Relaxed point defects in BeZnP4 (Pbca)

Each is one defect in a periodic cell, named by the atoms that it adds and removes. Nearby atoms may have rearranged, and its site needn't be the most stable one. Unless it was free, the lattice is the bulk crystal's, which may come from another functional.

P in place of one Be atom (Be15P65Zn16, charge -1), loosely relaxed in r2SCAN:
96
Lattice="0 6.9779 -7.3241 0 -6.9779 -7.3241 -16.7487 0 0" pbc="T T T"
P -11.437 -0.465 -13.756
P -6.51 0.06 -13.763
P -1.924 -0.051 -13.709
Zn -13.547 0.513 -13.736
Be -16.138 -1.753 -11.886
P -8.869 -1.718 -11.908
P -3.081 -0.447 -11.891
P -10.288 -0.046 -11.941
P -14.936 0.068 -11.871
Zn -5.128 0.672 -11.913
Be -9.059 1.733 -11.916
P -16.301 1.809 -11.928
P -6.527 -3.561 -10.109
P -11.445 -3.036 -10.074
Be -7.706 -1.735 -10.086
Zn -11.635 -0.659 -10.079
P -1.879 -0.059 -10.088
P -6.482 0.045 -10.059
P -13.707 0.428 -10.067
P -7.898 1.719 -10.091
Be -0.69 1.778 -10.076
P -6.511 3.428 -10.111
P -11.442 3.935 -10.066
Zn -13.53 -4.087 -10.008
P -1.929 -3.449 -10.049
P -0.499 -1.78 -10.047
Zn -13.463 2.783 -9.999
P -1.904 3.555 -10.039
Be -9.046 -5.221 -8.253
Zn -5.16 -4.17 -8.266
P -10.266 -3.438 -8.274
P -3.142 -3.049 -8.273
P -8.841 -1.775 -8.257
P -10.215 -0.055 -8.255
Be -9.03 1.759 -8.259
Zn -5.14 2.825 -8.25
P -10.259 3.532 -8.271
Be -16.154 5.239 -8.272
P -16.299 -5.265 -8.233
P -14.9 -3.568 -8.153
Be -16.118 -1.728 -8.177
Zn -3.259 -0.667 -8.236
P -14.87 0.066 -8.247
P -5.318 0.444 -8.245
P -16.284 1.736 -8.245
P -14.905 3.457 -8.227
P -3.094 3.925 -8.233
P -8.844 5.205 -8.244
P -13.596 -4.122 -6.459
P -1.936 -3.427 -6.478
P -11.432 -0.43 -6.474
Zn -13.426 0.8 -6.478
P -7.902 -5.209 -6.418
Be -0.729 -5.233 -6.424
P -6.483 -3.54 -6.39
Zn -11.65 -2.822 -6.416
Be -7.708 -1.761 -6.416
P -0.519 -1.772 -6.375
P -1.899 -0.077 -6.392
P -6.509 0.06 -6.439
Be -0.684 1.713 -6.411
P -7.9 1.768 -6.417
P -13.707 3.129 -6.418
P -6.484 3.439 -6.388
P -1.894 3.537 -6.43
Zn -11.611 4.149 -6.42
Be -7.706 5.219 -6.409
P -0.509 5.255 -6.409
P -14.433 -1.626 -5.414
P -5.303 -3.926 -4.583
P -14.667 -3.608 -4.597
P -10.265 -3.428 -4.564
Zn -3.234 -2.823 -4.587
P -8.875 -1.718 -4.591
P -3.073 -0.44 -4.573
P -10.296 -0.046 -4.629
Zn -5.117 0.66 -4.589
Be -9.061 1.724 -4.593
P -16.28 1.795 -4.561
P -5.316 3.042 -4.578
P -14.871 3.481 -4.578
P -10.258 3.546 -4.558
Zn -3.253 4.15 -4.583
P -14.666 0.217 -4.485
P -0.459 -1.803 -2.804
Be -7.712 -1.735 -2.762
Zn -11.624 -0.667 -2.754
P -1.852 -0.098 -2.769
P -7.91 1.704 -2.766
P -6.485 0.039 -2.739
Be -0.699 1.746 -2.736
P -13.619 0.523 -2.621
Zn -3.248 -0.674 -0.937
P -10.235 -0.066 -0.902
P -14.91 0.019 -0.93
P -5.316 0.431 -0.924

P in place of one Be atom (Be15P65Zn16, charge +2, atomic moments summing to 0.5 μB), relaxed in r2SCAN:
96
Lattice="0 6.9779 -7.3241 0 -6.9779 -7.3241 -16.7487 0 0" pbc="T T T"
P -11.419 -0.416 -13.752
P -6.494 0.057 -13.774
P -1.907 -0.073 -13.728
Zn -13.476 0.678 -13.725
Be -16.067 -1.744 -11.924
P -8.842 -1.707 -11.916
P -3.072 -0.455 -11.911
P -10.253 -0.029 -11.939
P -14.867 0.051 -11.892
Zn -5.135 0.653 -11.92
P -16.324 1.706 -11.916
Be -9.023 1.737 -11.917
Zn -13.46 -4.071 -10.063
P -6.497 -3.547 -10.112
P -1.89 -3.462 -10.067
P -11.411 -3.014 -10.089
P -0.481 -1.779 -10.079
Be -7.694 -1.731 -10.084
Zn -11.586 -0.644 -10.086
P -1.877 -0.079 -10.104
P -6.463 0.04 -10.056
P -13.669 0.441 -10.086
P -7.879 1.716 -10.081
Be -0.673 1.722 -10.058
P -6.501 3.43 -10.104
P -1.951 3.464 -10.068
P -11.43 3.953 -10.093
Zn -13.449 2.813 -10.005
P -16.265 -5.268 -8.251
Be -9.025 -5.212 -8.257
Zn -5.156 -4.164 -8.262
P -10.261 -3.438 -8.277
P -3.092 -3.068 -8.28
P -8.837 -1.771 -8.252
Be -16.032 -1.732 -8.268
Zn -3.259 -0.681 -8.263
P -14.822 0.059 -8.256
Be -9.027 1.764 -8.255
Zn -5.149 2.817 -8.253
P -10.263 3.54 -8.279
P -14.89 -3.551 -8.229
P -10.214 -0.054 -8.237
P -5.298 0.442 -8.24
P -16.256 1.711 -8.24
P -14.869 3.427 -8.217
P -3.071 3.905 -8.235
Be -16.017 5.245 -8.25
P -8.841 5.207 -8.249
P -1.956 -3.512 -6.456
P -0.585 -1.807 -6.497
Zn -13.384 0.749 -6.485
Be -0.689 -5.285 -6.442
P -7.879 -5.206 -6.428
P -13.686 -3.881 -6.435
P -6.469 -3.533 -6.398
Zn -11.588 -2.803 -6.418
Be -7.695 -1.758 -6.419
P -11.404 -0.432 -6.436
P -1.894 -0.055 -6.366
P -6.5 0.06 -6.443
Be -0.629 1.72 -6.4
P -7.881 1.778 -6.423
P -13.652 3.103 -6.426
P -6.463 3.447 -6.392
P -1.856 3.526 -6.444
Zn -11.585 4.188 -6.426
Be -7.692 5.221 -6.419
P -0.477 5.247 -6.441
P -5.319 -3.949 -4.583
P -14.875 -3.644 -4.6
P -10.235 -3.428 -4.571
Zn -3.3 -2.84 -4.595
P -16.139 -1.84 -4.62
P -8.846 -1.716 -4.591
P -3.09 -0.465 -4.584
P -10.248 -0.033 -4.618
Zn -5.152 0.672 -4.593
Be -9.028 1.742 -4.595
P -16.211 1.814 -4.574
P -5.294 3.043 -4.585
P -14.814 3.5 -4.607
P -10.231 3.561 -4.574
Zn -3.249 4.146 -4.599
P -14.656 0.269 -4.538
Be -7.7 -1.733 -2.758
Zn -11.557 -0.648 -2.751
P -1.869 -0.063 -2.81
P -7.883 1.722 -2.765
Be -0.64 1.755 -2.763
P -0.553 -1.83 -2.711
P -6.474 0.041 -2.739
P -13.573 0.526 -2.686
Zn -3.262 -0.688 -0.926
P -10.212 -0.05 -0.903
P -14.826 0.064 -0.945
P -5.3 0.44 -0.933

P in place of one Zn atom (Be16P65Zn15, charge +1), loosely relaxed in r2SCAN:
96
Lattice="0 6.9779 -7.3241 0 -6.9779 -7.3241 -16.7487 0 0" pbc="T T T"
P -11.484 -0.422 -13.792
P -6.497 0.07 -13.755
P -1.905 -0.065 -13.7
Be -16.093 -1.768 -11.87
P -8.915 -1.66 -11.934
P -3.069 -0.454 -11.88
P -14.848 -0.008 -11.892
P -10.347 0.024 -11.916
Zn -5.125 0.666 -11.895
P -16.257 1.675 -11.892
Be -9.041 1.753 -11.907
Zn -13.481 -4.146 -10.113
P -6.522 -3.529 -10.105
P -11.447 -3.029 -10.078
P -0.49 -1.792 -10.052
Be -7.731 -1.704 -10.084
P -1.873 -0.075 -10.073
P -13.718 0.39 -10.07
P -7.899 1.724 -10.068
Be -0.657 1.731 -10.059
P -6.507 3.434 -10.088
P -11.454 3.929 -10.074
P -1.899 -3.47 -10.017
Zn -11.657 -0.658 -10.043
P -6.481 0.054 -10.043
Zn -13.475 2.748 -10.048
P -1.862 3.527 -10.016
P -14.873 -3.541 -8.252
P -10.269 -3.439 -8.274
P -10.286 3.543 -8.258
P -16.232 -5.262 -8.195
Be -9.03 -5.205 -8.248
Zn -5.147 -4.144 -8.245
P -3.078 -3.067 -8.215
P -8.858 -1.76 -8.243
Be -16.106 -1.72 -8.216
Zn -3.256 -0.684 -8.226
P -10.252 -0.056 -8.217
P -14.863 0.03 -8.243
P -5.307 0.443 -8.231
P -16.277 1.699 -8.222
Be -9.048 1.762 -8.233
Zn -5.132 2.825 -8.238
P -14.87 3.395 -8.217
P -3.064 3.921 -8.227
Be -16.037 5.213 -8.166
P -8.852 5.203 -8.235
P -12.944 -5.848 -7.285
Be -0.673 -5.272 -6.372
P -7.887 -5.199 -6.409
P -13.681 -3.896 -6.431
P -6.47 -3.526 -6.375
P -1.881 -3.458 -6.414
Zn -11.574 -2.805 -6.407
Be -7.7 -1.75 -6.408
P -0.496 -1.749 -6.39
P -11.452 -0.437 -6.413
P -1.903 -0.067 -6.367
P -6.501 0.068 -6.425
Zn -13.511 0.65 -6.411
Be -0.685 1.717 -6.397
P -7.89 1.78 -6.407
P -13.703 3.018 -6.403
P -6.478 3.456 -6.377
P -1.877 3.536 -6.419
Zn -11.666 4.103 -6.413
Be -7.706 5.24 -6.406
P -0.485 5.246 -6.376
P -5.301 -3.93 -4.561
P -14.841 -3.634 -4.585
Be -16.066 -1.804 -4.586
P -8.854 -1.705 -4.578
P -14.904 0.028 -4.581
P -10.271 -0.034 -4.611
Zn -5.12 0.669 -4.572
P -16.28 1.75 -4.57
Be -9.049 1.752 -4.588
P -5.307 3.053 -4.568
P -14.874 3.428 -4.603
P -10.267 3.578 -4.566
Zn -3.24 4.141 -4.56
P -10.24 -3.416 -4.548
Zn -3.232 -2.836 -4.547
P -3.059 -0.453 -4.548
Zn -11.614 -0.672 -2.77
P -13.665 0.454 -2.842
P -7.897 1.727 -2.757
P -0.433 -1.773 -2.719
Be -7.702 -1.724 -2.748
P -1.849 -0.078 -2.749
P -6.478 0.053 -2.724
Be -0.661 1.733 -2.731
Zn -3.253 -0.678 -0.908
P -10.22 -0.056 -0.929
P -14.746 0.094 -0.942
P -5.304 0.451 -0.915

P in place of one Zn atom (Be16P65Zn15, charge +3), relaxed in r2SCAN:
96
Lattice="0 6.9779 -7.3241 0 -6.9779 -7.3241 -16.7487 0 0" pbc="T T T"
P -6.486 0.073 -13.761
P -11.478 -0.471 -13.741
P -1.91 -0.056 -13.707
P -13.539 0.663 -13.742
Be -16.08 -1.811 -11.949
P -8.898 -1.675 -11.933
P -3.07 -0.446 -11.89
P -10.321 0.017 -11.903
P -14.869 0.07 -11.888
Zn -5.128 0.684 -11.899
P -16.262 1.769 -11.932
Be -9.015 1.753 -11.913
Zn -13.46 -4.136 -10.101
P -6.524 -3.532 -10.112
P -1.882 -3.452 -10.056
P -11.429 -3.04 -10.079
P -0.457 -1.769 -10.079
Be -7.716 -1.703 -10.079
P -1.863 -0.067 -10.093
P -13.611 0.471 -10.081
P -7.893 1.717 -10.069
Be -0.682 1.738 -10.053
P -6.519 3.443 -10.086
P -11.427 3.937 -10.084
Zn -11.595 -0.689 -10.04
P -6.47 0.053 -10.049
Zn -13.458 2.84 -10.043
P -1.879 3.535 -10.048
Zn -5.137 -4.141 -8.258
P -10.242 -3.442 -8.285
P -3.061 -3.046 -8.252
P -14.852 0.043 -8.308
P -10.275 3.548 -8.266
P -16.267 -5.255 -8.215
Be -9.014 -5.2 -8.244
P -14.851 -3.59 -8.247
P -8.845 -1.757 -8.24
Be -16.076 -1.732 -8.238
Zn -3.253 -0.668 -8.241
P -10.247 -0.061 -8.207
P -5.299 0.449 -8.239
P -16.263 1.709 -8.25
Be -9.039 1.764 -8.236
Zn -5.137 2.827 -8.248
P -14.866 3.408 -8.221
P -3.064 3.92 -8.244
Be -16.08 5.191 -8.205
P -8.895 5.25 -8.217
Be -0.714 -5.251 -6.41
P -7.871 -5.195 -6.415
P -13.668 -3.969 -6.419
P -6.459 -3.518 -6.383
P -1.876 -3.426 -6.44
Zn -11.53 -2.869 -6.412
Be -7.685 -1.747 -6.411
P -0.475 -1.724 -6.413
P -11.456 -0.481 -6.419
P -1.892 -0.051 -6.388
P -6.495 0.071 -6.437
Zn -13.482 0.647 -6.413
Be -0.67 1.717 -6.411
P -7.885 1.78 -6.417
P -13.685 3.018 -6.419
P -6.481 3.462 -6.391
P -1.877 3.531 -6.439
Zn -11.628 4.047 -6.412
P -0.499 5.248 -6.414
Be -7.702 5.252 -6.412
P -5.306 -3.914 -4.561
P -14.818 -3.577 -4.581
Zn -3.253 -2.811 -4.575
Be -16.069 -1.76 -4.593
P -8.845 -1.703 -4.583
P -3.059 -0.435 -4.576
P -10.274 -0.044 -4.623
Zn -5.125 0.681 -4.59
Be -9.036 1.737 -4.598
P -16.261 1.757 -4.575
P -5.314 3.061 -4.578
P -14.838 3.422 -4.609
P -10.248 3.562 -4.565
Zn -3.257 4.151 -4.587
P -10.213 -3.426 -4.548
P -14.875 0.055 -4.52
P -0.453 -1.769 -2.75
Zn -11.593 -0.689 -2.782
P -1.86 -0.069 -2.773
P -13.608 0.471 -2.754
P -7.893 1.713 -2.761
Be -0.68 1.737 -2.77
Be -7.713 -1.703 -2.743
P -6.467 0.051 -2.734
Zn -3.259 -0.676 -0.927
P -10.288 -0.002 -0.927
P -14.847 0.06 -0.944
P -5.299 0.456 -0.924

P in place of one Zn atom (Be16P65Zn15, charge -1), loosely relaxed in r2SCAN:
96
Lattice="0 6.9779 -7.3241 0 -6.9779 -7.3241 -16.7487 0 0" pbc="T T T"
P -11.399 -0.682 -13.768
P -6.522 0.018 -13.754
P -1.899 -0.027 -13.715
P -10.288 -0.143 -11.978
P -8.834 -1.782 -11.883
Be -16.115 -1.74 -11.858
P -3.092 -0.431 -11.924
P -14.906 0.016 -11.873
Zn -5.146 0.637 -11.923
P -16.27 1.741 -11.906
Be -9.083 1.661 -11.92
Zn -13.507 -4.098 -10.065
P -6.503 -3.6 -10.075
P -11.432 -3.064 -10.07
Be -7.7 -1.787 -10.056
P -0.547 -1.717 -10.074
Zn -11.636 -0.674 -10.093
P -6.467 -0.007 -10.053
P -1.925 -0.019 -10.111
P -13.725 0.407 -10.094
P -7.894 1.657 -10.093
Be -0.665 1.782 -10.078
Zn -13.509 2.782 -10.112
P -6.5 3.372 -10.103
P -11.449 3.891 -10.077
P -1.927 -3.421 -10.016
P -1.857 3.581 -10.012
P -10.297 -3.496 -8.252
P -15.018 -3.351 -8.349
Be -16.203 -1.605 -8.263
Be -9.02 1.689 -8.259
P -10.237 3.446 -8.301
P -8.802 5.104 -8.261
Be -9.073 -5.292 -8.228
P -16.272 -5.158 -8.232
Zn -5.131 -4.188 -8.225
P -3.098 -3.039 -8.205
P -8.866 -1.823 -8.235
Zn -3.256 -0.657 -8.234
P -10.242 -0.103 -8.226
P -14.874 0.083 -8.249
P -5.318 0.414 -8.233
P -16.265 1.766 -8.237
Zn -5.124 2.794 -8.242
P -14.844 3.47 -8.219
P -3.069 3.932 -8.22
Be -15.989 5.344 -8.15
P -13.079 -5.651 -6.921
P -13.835 -3.68 -6.565
P -7.906 -5.245 -6.406
Be -0.674 -5.212 -6.394
P -6.483 -3.573 -6.376
P -1.884 -3.406 -6.411
Zn -11.641 -2.807 -6.42
Be -7.715 -1.796 -6.406
P -0.51 -1.679 -6.389
P -11.442 -0.436 -6.409
P -6.504 0.022 -6.424
P -1.925 -0.017 -6.366
Zn -13.523 0.654 -6.39
P -7.89 1.732 -6.403
Be -0.665 1.753 -6.398
P -13.672 3.033 -6.409
P -6.462 3.4 -6.373
P -1.865 3.571 -6.415
Zn -11.537 3.988 -6.403
Be -7.701 5.158 -6.402
P -0.476 5.283 -6.379
P -5.29 -3.966 -4.573
P -14.899 -3.523 -4.627
P -10.281 -3.477 -4.572
P -8.869 -1.771 -4.58
Be -16.096 -1.736 -4.552
P -10.27 -0.087 -4.585
Zn -5.14 0.636 -4.561
Be -9.024 1.67 -4.555
P -16.262 1.782 -4.564
P -5.299 3.011 -4.557
P -14.857 3.467 -4.616
Zn -3.255 4.158 -4.569
Zn -3.236 -2.82 -4.546
P -3.075 -0.435 -4.547
P -14.879 0.063 -4.51
P -10.209 3.473 -4.513
Be -7.69 -1.802 -2.76
P -0.445 -1.703 -2.694
Zn -11.607 -0.682 -2.698
P -6.473 -0.007 -2.708
P -1.881 -0.029 -2.746
P -13.645 0.516 -2.729
P -7.89 1.661 -2.728
Be -0.684 1.784 -2.743
Zn -3.249 -0.67 -0.901
P -10.207 -0.184 -0.854
P -5.311 0.407 -0.896
P -14.717 0.274 -0.809

P in place of one Zn atom (Be16P65Zn15, charge -3), loosely relaxed in r2SCAN:
96
Lattice="0 6.9779 -7.3241 0 -6.9779 -7.3241 -16.7487 0 0" pbc="T T T"
P -11.554 -0.238 -13.659
P -1.896 -0.036 -13.709
P -6.511 0.051 -13.708
P -14.861 0.057 -11.981
Be -16.072 -1.725 -11.893
P -3.066 -0.439 -11.89
P -10.127 -0.1 -11.866
Zn -5.128 0.665 -11.866
P -16.254 1.766 -11.914
P -8.748 -1.778 -11.804
Be -9.026 1.714 -11.841
P -13.687 0.42 -10.17
Zn -13.486 -4.223 -10.062
P -1.902 -3.432 -10.051
P -11.442 -3.053 -10.068
P -0.475 -1.767 -10.059
Zn -11.589 -0.648 -10.092
P -1.868 -0.052 -10.079
Be -0.641 1.768 -10.095
Zn -13.532 2.809 -10.112
P -6.475 -3.579 -10.035
Be -7.667 -1.77 -9.992
P -6.481 0.047 -10.003
P -7.896 1.729 -10.025
P -6.486 3.436 -10.039
P -1.868 3.56 -10.045
P -11.455 3.92 -10.026
P -16.297 -5.218 -8.27
P -14.819 0.05 -8.326
P -16.247 1.72 -8.262
P -3.069 3.954 -8.252
Be -9.041 -5.24 -8.202
Zn -5.112 -4.187 -8.207
P -14.845 -3.548 -8.196
P -10.28 -3.462 -8.24
P -3.085 -3.058 -8.24
P -8.864 -1.788 -8.194
Be -16.051 -1.734 -8.224
Zn -3.248 -0.68 -8.234
P -10.265 -0.079 -8.181
P -5.3 0.44 -8.199
Be -9.073 1.751 -8.195
Zn -5.107 2.822 -8.21
P -14.862 3.434 -8.234
P -10.3 3.535 -8.192
Be -16.037 5.255 -8.228
P -8.837 5.183 -8.149
P -12.95 -6.079 -7.882
Zn -13.507 0.689 -6.477
P -1.876 3.562 -6.451
P -7.896 -5.206 -6.365
Be -0.653 -5.239 -6.41
P -13.657 -4.176 -6.436
P -1.882 -3.438 -6.444
Zn -11.692 -2.896 -6.389
Be -7.717 -1.777 -6.362
P -0.495 -1.728 -6.413
P -11.467 -0.477 -6.37
P -6.508 0.049 -6.396
P -1.901 -0.048 -6.384
Be -0.685 1.749 -6.446
P -7.892 1.765 -6.375
P -13.672 3.072 -6.405
Zn -11.669 4.331 -6.359
P -0.474 5.272 -6.403
P -6.463 -3.545 -6.348
P -6.45 3.422 -6.344
Be -7.673 5.187 -6.335
P -15.033 0.051 -4.79
P -14.896 -3.49 -4.594
Zn -3.224 -2.822 -4.578
Be -16.145 -1.767 -4.594
P -3.075 -0.44 -4.569
P -10.281 -0.066 -4.556
P -16.327 1.813 -4.629
P -14.867 3.457 -4.608
Zn -3.234 4.153 -4.58
P -5.291 -3.927 -4.528
P -10.261 -3.451 -4.514
P -8.865 -1.739 -4.529
Zn -5.133 0.645 -4.539
Be -9.061 1.723 -4.549
P -5.285 3.023 -4.526
P -10.23 3.564 -4.543
P -13.734 0.398 -3.016
Be -0.688 1.774 -2.768
Be -7.718 -1.744 -2.683
P -0.471 -1.719 -2.745
Zn -11.644 -0.66 -2.656
P -6.487 0.032 -2.68
P -1.903 -0.018 -2.749
P -7.893 1.713 -2.711
P -14.833 0.105 -1.148
Zn -3.252 -0.65 -0.905
P -5.316 0.424 -0.864
P -10.202 -0.091 -0.805

P in place of one Zn atom (Be16P65Zn15, charge +2, atomic moments summing to 0.6 μB), relaxed in r2SCAN:
96
Lattice="0 6.9779 -7.3241 0 -6.9779 -7.3241 -16.7487 0 0" pbc="T T T"
P -11.294 -0.566 -13.78
P -6.491 0.052 -13.769
P -1.915 -0.037 -13.704
P -13.643 0.747 -13.7
Be -16.092 -1.772 -11.939
P -8.831 -1.743 -11.914
P -3.075 -0.437 -11.894
P -10.236 -0.055 -11.939
P -14.965 0.144 -11.916
Zn -5.133 0.661 -11.915
Be -9.009 1.721 -11.918
P -16.341 1.843 -11.895
Zn -13.47 -4.125 -10.088
P -6.498 -3.563 -10.109
P -1.897 -3.42 -10.056
P -11.422 -3.052 -10.091
Be -7.693 -1.747 -10.071
P -0.476 -1.739 -10.08
Zn -11.589 -0.684 -10.096
P -6.461 0.025 -10.055
P -1.882 -0.043 -10.092
P -13.638 0.478 -10.131
P -7.877 1.695 -10.082
Zn -13.47 2.848 -10.051
P -6.491 3.412 -10.104
P -11.421 3.923 -10.083
Be -0.708 1.777 -10.03
P -1.893 3.567 -10.029
Be -9.001 -5.23 -8.258
Zn -5.123 -4.158 -8.259
P -14.906 -3.537 -8.264
P -10.263 -3.476 -8.284
P -14.844 0.068 -8.319
Be -9.026 1.725 -8.252
Zn -5.127 2.809 -8.252
P -10.242 3.504 -8.287
P -8.807 5.165 -8.263
P -16.324 -5.197 -8.228
P -3.068 -3.03 -8.245
P -8.856 -1.793 -8.245
Be -16.093 -1.69 -8.247
Zn -3.251 -0.657 -8.237
P -10.25 -0.088 -8.224
P -5.299 0.435 -8.242
P -16.256 1.736 -8.242
P -14.858 3.44 -8.212
P -3.077 3.938 -8.227
Be -16.078 5.235 -8.192
P -7.869 -5.208 -6.422
Be -0.739 -5.209 -6.403
P -13.772 -3.94 -6.411
P -6.453 -3.538 -6.394
P -1.888 -3.39 -6.431
Zn -11.584 -2.898 -6.417
Be -7.693 -1.77 -6.419
P -0.478 -1.691 -6.408
P -11.458 -0.497 -6.427
P -6.495 0.047 -6.442
P -1.898 -0.026 -6.382
Zn -13.478 0.663 -6.403
Be -0.659 1.736 -6.402
P -7.88 1.756 -6.421
P -13.668 3.041 -6.413
P -6.461 3.429 -6.393
P -1.876 3.547 -6.431
Zn -11.576 4.047 -6.424
Be -7.676 5.204 -6.42
P -0.504 5.265 -6.407
P -5.29 -3.942 -4.58
P -14.88 -3.522 -4.552
P -10.232 -3.458 -4.56
Zn -3.257 -2.8 -4.566
Be -16.09 -1.713 -4.567
P -8.853 -1.738 -4.595
P -3.063 -0.427 -4.572
P -10.278 -0.071 -4.624
Zn -5.127 0.661 -4.595
Be -9.03 1.704 -4.596
P -16.252 1.786 -4.564
P -5.297 3.035 -4.582
P -14.831 3.458 -4.605
P -10.223 3.523 -4.562
Zn -3.261 4.161 -4.587
P -14.863 0.084 -4.486
Be -7.679 -1.753 -2.775
P -1.879 -0.04 -2.764
P -7.876 1.697 -2.768
Be -0.698 1.772 -2.771
P -0.469 -1.734 -2.729
Zn -11.576 -0.685 -2.744
P -6.458 0.028 -2.737
P -13.617 0.483 -2.689
Zn -3.261 -0.664 -0.917
P -10.168 -0.083 -0.93
P -14.897 0.13 -0.875
P -5.3 0.442 -0.923

P in place of one Zn atom (Be16P65Zn15, charge -2, atomic moments summing to 0.5 μB), loosely relaxed in r2SCAN:
96
Lattice="0 6.9779 -7.3241 0 -6.9779 -7.3241 -16.7487 0 0" pbc="T T T"
P -11.522 -0.325 -13.722
P -1.896 -0.031 -13.703
P -6.508 0.053 -13.72
P -14.854 0.059 -11.963
Be -16.074 -1.72 -11.885
P -3.062 -0.438 -11.886
P -10.195 -0.072 -11.895
Zn -5.125 0.661 -11.875
Be -9.035 1.72 -11.862
P -16.253 1.768 -11.903
P -8.797 -1.747 -11.84
Zn -13.499 -4.201 -10.072
P -6.488 -3.571 -10.055
P -11.448 -3.053 -10.07
P -0.476 -1.763 -10.055
Zn -11.612 -0.652 -10.086
P -1.867 -0.049 -10.077
P -13.696 0.422 -10.146
Be -0.645 1.768 -10.085
Zn -13.529 2.808 -10.102
P -6.492 3.427 -10.056
P -1.898 -3.431 -10.041
Be -7.684 -1.758 -10.019
P -6.477 0.043 -10.013
P -7.893 1.722 -10.039
P -1.864 3.562 -10.032
P -11.452 3.913 -10.04
P -14.83 0.05 -8.305
P -16.254 1.72 -8.25
P -16.288 -5.224 -8.25
Be -9.037 -5.239 -8.213
Zn -5.12 -4.175 -8.214
P -14.848 -3.551 -8.192
P -10.285 -3.465 -8.246
P -3.083 -3.052 -8.233
P -8.864 -1.791 -8.209
Be -16.058 -1.732 -8.22
Zn -3.249 -0.674 -8.234
P -10.26 -0.082 -8.193
P -5.304 0.439 -8.205
Be -9.062 1.744 -8.207
Zn -5.114 2.822 -8.215
P -14.859 3.429 -8.221
P -10.288 3.526 -8.217
P -3.07 3.952 -8.242
P -8.819 5.168 -8.174
Be -16.033 5.253 -8.209
P -12.916 -6.066 -7.79
P -7.892 -5.208 -6.376
Be -0.655 -5.235 -6.396
P -13.673 -4.128 -6.409
P -6.466 -3.542 -6.353
P -1.88 -3.433 -6.433
Zn -11.684 -2.886 -6.393
Be -7.714 -1.773 -6.374
P -0.499 -1.724 -6.409
P -11.462 -0.476 -6.387
P -1.906 -0.044 -6.38
P -6.509 0.052 -6.402
Zn -13.51 0.668 -6.45
P -7.892 1.766 -6.381
Be -0.69 1.752 -6.436
P -13.682 3.051 -6.4
P -1.876 3.567 -6.442
Zn -11.663 4.247 -6.385
P -0.476 5.275 -6.394
P -6.456 3.427 -6.349
Be -7.678 5.194 -6.349
P -14.996 0.059 -4.71
P -14.899 -3.488 -4.584
Zn -3.223 -2.82 -4.566
Be -16.14 -1.757 -4.581
P -3.071 -0.438 -4.559
P -10.282 -0.06 -4.578
Be -9.061 1.727 -4.559
P -16.323 1.811 -4.613
P -14.874 3.456 -4.606
Zn -3.235 4.157 -4.571
P -5.29 -3.931 -4.539
P -10.257 -3.446 -4.527
P -8.865 -1.734 -4.543
Zn -5.13 0.65 -4.547
P -5.287 3.029 -4.535
P -10.243 3.563 -4.549
P -13.712 0.395 -2.975
Be -0.684 1.776 -2.755
Be -7.709 -1.748 -2.705
P -0.471 -1.713 -2.731
Zn -11.627 -0.676 -2.686
P -6.485 0.034 -2.692
P -1.9 -0.02 -2.743
P -7.896 1.713 -2.723
P -14.809 0.105 -1.09
Zn -3.253 -0.651 -0.898
P -5.315 0.43 -0.877
P -10.18 -0.107 -0.85
